Relaxed structures: V5Mo

Biaxial strain was applied to V5Mo in the (0001) plane. Positive strain is tensile. Indices refer to the conventional cell of the ordered crystal (P-3m1). On the cubic axes of the simpler crystal in which V and Mo aren't told apart, (0001) is of the type {111}. The atoms and the rest of the lattice relaxed, so that the only stress is the imposed one.

V5Mo (P-3m1), relaxed in r2SCAN+D3(BJ)-ATM (our DFT code):
{"group": "P-3m1", "cell": {"a": 4.24, "c": 5.191}, "sites": [["Mo", "1b", 0, 0, 0.5], ["V", "1a", 0, 0, 0], ["V", "2d", "1/3", "2/3", 0.1527], ["V", "2d", "1/3", "2/3", 0.6644]]}

V5Mo (P-3m1), relaxed in OFR2 (VASP):
{"group": "P-3m1", "cell": {"a": 4.24, "c": 5.19}, "sites": [["Mo", "1b", 0, 0, 0.5], ["V", "1a", 0, 0, 0], ["V", "2d", "1/3", "2/3", 0.154], ["V", "2d", "1/3", "2/3", 0.6651]]}

V5Mo (P-3m1), relaxed in HISS (our DFT code) (doubtful: it relaxed to a cell whose proportions differ from the given one's by over 8%):
{"group": "P-3m1", "cell": {"a": 4.356, "c": 4.858}, "sites": [["Mo", "1b", 0, 0, 0.5], ["V", "1a", 0, 0, 0], ["V", "2d", "1/3", "2/3", 0.1514], ["V", "2d", "1/3", "2/3", 0.6655]]}

V5Mo (P-3m1), relaxed in optB88-vdW (CP2K):
{"group": "P-3m1", "cell": {"a": 4.287, "c": 5.192}, "sites": [["Mo", "1b", 0, 0, 0.5], ["V", "1a", 0, 0, 0], ["V", "2d", "1/3", "2/3", 0.155], ["V", "2d", "1/3", "2/3", 0.6668]]}

V5Mo (P-3m1), -1.2% biaxial strain in the (0001) plane, relaxed in r2SCAN (our DFT code):
{"group": "P-3m1", "cell": {"a": 4.201, "c": 5.315}, "sites": [["Mo", "1b", 0, 0, 0.5], ["V", "1a", 0, 0, 0], ["V", "2d", "1/3", "2/3", 0.153], ["V", "2d", "1/3", "2/3", 0.6635]]}

V5Mo (P-3m1), -1.2% biaxial strain in the (0001) plane, relaxed in PBEsol (our DFT code):
{"group": "P-3m1", "cell": {"a": 4.177, "c": 5.249}, "sites": [["Mo", "1b", 0, 0, 0.5], ["V", "1a", 0, 0, 0], ["V", "2d", "1/3", "2/3", 0.1554], ["V", "2d", "1/3", "2/3", 0.6654]]}

V5Mo (P-3m1), -1.2% biaxial strain in the (0001) plane, relaxed in r2SCAN+D3(BJ)-ATM (our DFT code):
{"group": "P-3m1", "cell": {"a": 4.189, "c": 5.291}, "sites": [["Mo", "1b", 0, 0, 0.5], ["V", "1a", 0, 0, 0], ["V", "2d", "1/3", "2/3", 0.153], ["V", "2d", "1/3", "2/3", 0.6636]]}

V5Mo (P-3m1), -1.2% biaxial strain in the (0001) plane, relaxed in OFR2 (VASP):
{"group": "P-3m1", "cell": {"a": 4.189, "c": 5.282}, "sites": [["Mo", "1b", 0, 0, 0.5], ["V", "1a", 0, 0, 0], ["V", "2d", "1/3", "2/3", 0.1541], ["V", "2d", "1/3", "2/3", 0.6644]]}

V5Mo (P-3m1), -1.2% biaxial strain in the (0001) plane, relaxed in HISS (our DFT code) (doubtful: it relaxed to a cell whose proportions differ from the given one's by over 8%):
{"group": "P-3m1", "cell": {"a": 4.295, "c": 4.952}, "sites": [["Mo", "1b", 0, 0, 0.5], ["V", "1a", 0, 0, 0], ["V", "2d", "1/3", "2/3", 0.1484], ["V", "2d", "1/3", "2/3", 0.6662]]}

V5Mo (P-3m1), -1.2% biaxial strain in the (0001) plane, relaxed in HSE06 (our DFT code):
{"group": "P-3m1", "cell": {"a": 4.276, "c": 5.028}, "sites": [["Mo", "1b", 0, 0, 0.5], ["V", "1a", 0, 0, 0], ["V", "2d", "1/3", "2/3", 0.1489], ["V", "2d", "1/3", "2/3", 0.6669]]}

V5Mo (P-3m1), +1.2% biaxial strain in the (0001) plane, relaxed in r2SCAN (our DFT code):
{"group": "P-3m1", "cell": {"a": 4.303, "c": 5.109}, "sites": [["Mo", "1b", 0, 0, 0.5], ["V", "1a", 0, 0, 0], ["V", "2d", "1/3", "2/3", 0.1532], ["V", "2d", "1/3", "2/3", 0.6657]]}

V5Mo (P-3m1), +1.2% biaxial strain in the (0001) plane, relaxed in PBEsol (our DFT code):
{"group": "P-3m1", "cell": {"a": 4.279, "c": 5.063}, "sites": [["Mo", "1b", 0, 0, 0.5], ["V", "1a", 0, 0, 0], ["V", "2d", "1/3", "2/3", 0.1555], ["V", "2d", "1/3", "2/3", 0.6667]]}

V5Mo (P-3m1), +1.2% biaxial strain in the (0001) plane, relaxed in r2SCAN+D3(BJ)-ATM (our DFT code):
{"group": "P-3m1", "cell": {"a": 4.291, "c": 5.087}, "sites": [["Mo", "1b", 0, 0, 0.5], ["V", "1a", 0, 0, 0], ["V", "2d", "1/3", "2/3", 0.1532], ["V", "2d", "1/3", "2/3", 0.6659]]}

V5Mo (P-3m1), +1.2% biaxial strain in the (0001) plane, relaxed in OFR2 (VASP):
{"group": "P-3m1", "cell": {"a": 4.291, "c": 5.089}, "sites": [["Mo", "1b", 0, 0, 0.5], ["V", "1a", 0, 0, 0], ["V", "2d", "1/3", "2/3", 0.1546], ["V", "2d", "1/3", "2/3", 0.666]]}

V5Mo (P-3m1), +1.2% biaxial strain in the (0001) plane, relaxed in HISS (our DFT code) (doubtful: it relaxed to a cell whose proportions differ from the given one's by over 8%):
{"group": "P-3m1", "cell": {"a": 4.399, "c": 4.794}, "sites": [["Mo", "1b", 0, 0, 0.5], ["V", "1a", 0, 0, 0], ["V", "2d", "1/3", "2/3", 0.1559], ["V", "2d", "1/3", "2/3", 0.6668]]}

V5Mo (P-3m1), +1.2% biaxial strain in the (0001) plane, relaxed in HSE06 (our DFT code):
{"group": "P-3m1", "cell": {"a": 4.379, "c": 4.891}, "sites": [["Mo", "1b", 0, 0, 0.5], ["V", "1a", 0, 0, 0], ["V", "2d", "1/3", "2/3", 0.1521], ["V", "2d", "1/3", "2/3", 0.6655]]}

V5Mo (P-3m1), +2.4% biaxial strain in the (0001) plane, relaxed in r2SCAN (our DFT code):
{"group": "P-3m1", "cell": {"a": 4.354, "c": 5.014}, "sites": [["Mo", "1b", 0, 0, 0.5], ["V", "1a", 0, 0, 0], ["V", "2d", "1/3", "2/3", 0.1546], ["V", "2d", "1/3", "2/3", 0.6667]]}

V5Mo (P-3m1), +2.4% biaxial strain in the (0001) plane, relaxed in PBEsol (our DFT code):
{"group": "P-3m1", "cell": {"a": 4.329, "c": 4.98}, "sites": [["Mo", "1b", 0, 0, 0.5], ["V", "1a", 0, 0, 0], ["V", "2d", "1/3", "2/3", 0.1563], ["V", "2d", "1/3", "2/3", 0.6672]]}

V5Mo (P-3m1), +2.4% biaxial strain in the (0001) plane, relaxed in r2SCAN+D3(BJ)-ATM (our DFT code):
{"group": "P-3m1", "cell": {"a": 4.342, "c": 4.994}, "sites": [["Mo", "1b", 0, 0, 0.5], ["V", "1a", 0, 0, 0], ["V", "2d", "1/3", "2/3", 0.1547], ["V", "2d", "1/3", "2/3", 0.667]]}

V5Mo (P-3m1), +2.4% biaxial strain in the (0001) plane, relaxed in OFR2 (VASP):
{"group": "P-3m1", "cell": {"a": 4.342, "c": 5.002}, "sites": [["Mo", "1b", 0, 0, 0.5], ["V", "1a", 0, 0, 0], ["V", "2d", "1/3", "2/3", 0.1557], ["V", "2d", "1/3", "2/3", 0.6668]]}

V5Mo (P-3m1), +2.4% biaxial strain in the (0001) plane, relaxed in HISS (our DFT code) (doubtful: it relaxed to a cell whose proportions differ from the given one's by over 8%):
{"group": "P-3m1", "cell": {"a": 4.451, "c": 4.732}, "sites": [["Mo", "1b", 0, 0, 0.5], ["V", "1a", 0, 0, 0], ["V", "2d", "1/3", "2/3", 0.1602], ["V", "2d", "1/3", "2/3", 0.6686]]}

V5Mo (P-3m1), +2.4% biaxial strain in the (0001) plane, relaxed in HSE06 (our DFT code):
{"group": "P-3m1", "cell": {"a": 4.431, "c": 4.822}, "sites": [["Mo", "1b", 0, 0, 0.5], ["V", "1a", 0, 0, 0], ["V", "2d", "1/3", "2/3", 0.1557], ["V", "2d", "1/3", "2/3", 0.6666]]}

V5Mo (P-3m1), +2.4% biaxial strain in the (0001) plane, relaxed in optB88-vdW (CP2K):
{"group": "P-3m1", "cell": {"a": 4.389, "c": 5.017}, "sites": [["Mo", "1b", 0, 0, 0.5], ["V", "1a", 0, 0, 0], ["V", "2d", "1/3", "2/3", 0.1562], ["V", "2d", "1/3", "2/3", 0.6676]]}

V5Mo (P-3m1), +2.4% biaxial strain in the (0001) plane, other dimensions held, relaxed in r2SCAN (our DFT code):
{"group": "P-3m1", "cell": {"a": 4.354, "c": 5.214}, "sites": [["Mo", "1b", 0, 0, 0.5], ["V", "1a", 0, 0, 0], ["V", "2d", "1/3", "2/3", 0.1521], ["V", "2d", "1/3", "2/3", 0.6648]]}

V5Mo (P-3m1), +2.4% biaxial strain in the (0001) plane, other dimensions held, relaxed in PBEsol (our DFT code):
{"group": "P-3m1", "cell": {"a": 4.329, "c": 5.157}, "sites": [["Mo", "1b", 0, 0, 0.5], ["V", "1a", 0, 0, 0], ["V", "2d", "1/3", "2/3", 0.1548], ["V", "2d", "1/3", "2/3", 0.666]]}

V5Mo (P-3m1), +2.4% biaxial strain in the (0001) plane, other dimensions held, relaxed in r2SCAN+D3(BJ)-ATM (our DFT code):
{"group": "P-3m1", "cell": {"a": 4.342, "c": 5.192}, "sites": [["Mo", "1b", 0, 0, 0.5], ["V", "1a", 0, 0, 0], ["V", "2d", "1/3", "2/3", 0.1521], ["V", "2d", "1/3", "2/3", 0.665]]}

V5Mo (P-3m1), +2.4% biaxial strain in the (0001) plane, other dimensions held, relaxed in OFR2 (VASP):
{"group": "P-3m1", "cell": {"a": 4.342, "c": 5.188}, "sites": [["Mo", "1b", 0, 0, 0.5], ["V", "1a", 0, 0, 0], ["V", "2d", "1/3", "2/3", 0.1535], ["V", "2d", "1/3", "2/3", 0.6653]]}

V5Mo (P-3m1), +2.4% biaxial strain in the (0001) plane, other dimensions held, relaxed in HISS (our DFT code) (doubtful: it relaxed to a cell whose proportions differ from the given one's by over 8%):
{"group": "P-3m1", "cell": {"a": 4.451, "c": 4.874}, "sites": [["Mo", "1b", 0, 0, 0.5], ["V", "1a", 0, 0, 0], ["V", "2d", "1/3", "2/3", 0.1537], ["V", "2d", "1/3", "2/3", 0.6667]]}

V5Mo (P-3m1), +2.4% biaxial strain in the (0001) plane, other dimensions held, relaxed in HSE06 (our DFT code):
{"group": "P-3m1", "cell": {"a": 4.431, "c": 4.955}, "sites": [["Mo", "1b", 0, 0, 0.5], ["V", "1a", 0, 0, 0], ["V", "2d", "1/3", "2/3", 0.1515], ["V", "2d", "1/3", "2/3", 0.6655]]}
